Relaxed crystal structures

Ho4Ni2InGe4 (C2/m), relaxed in r2SCAN:
{"group": "C2/m", "cell": {"a": 15.361, "b": 4.2, "c": 6.979, "beta": 108.73}, "sites": [["Ho", "4i", 0.3444, 0, 0.0619], ["Ho", "4i", 0.407, 0, 0.6074], ["Ni", "4i", 0.2158, 0, 0.6485], ["In", "2a", 0, 0, 0], ["Ge", "4i", 0.0646, 0, 0.6628], ["Ge", "4i", 0.2048, 0, 0.2748]]}

HoNiIn (P-62m), relaxed in r2SCAN:
{"group": "P-62m", "cell": {"a": 7.389, "c": 3.728}, "sites": [["Ho", "3g", 0.5893, 0, 0.5], ["In", "3f", 0.2548, 0, 0], ["Ni", "2c", "1/3", "2/3", 0], ["Ni", "1b", 0, 0, 0.5]]}

Ho2Ni3Ge (R-3m), relaxed in r2SCAN:
{"group": "R-3m", "cell": {"a": 5.156, "c": 12.139}, "sites": [["Ho", "6c", 0, 0, 0.3778], ["Ni", "9d", 0.5, 0, 0.5], ["Ge", "3a", 0, 0, 0]]}

Ni5In3 (Cmcm), relaxed in r2SCAN:
{"group": "Cmcm", "cell": {"a": 12.273, "b": 7.156, "c": 5.204}, "sites": [["Ni", "4a", 0, 0, 0], ["Ni", "8e", 0.3194, 0, 0], ["Ni", "8g", 0.3384, 0.6689, 0.25], ["In", "4c", 0, 0.3815, 0.25], ["In", "8g", 0.3519, 0.3123, 0.25]]}
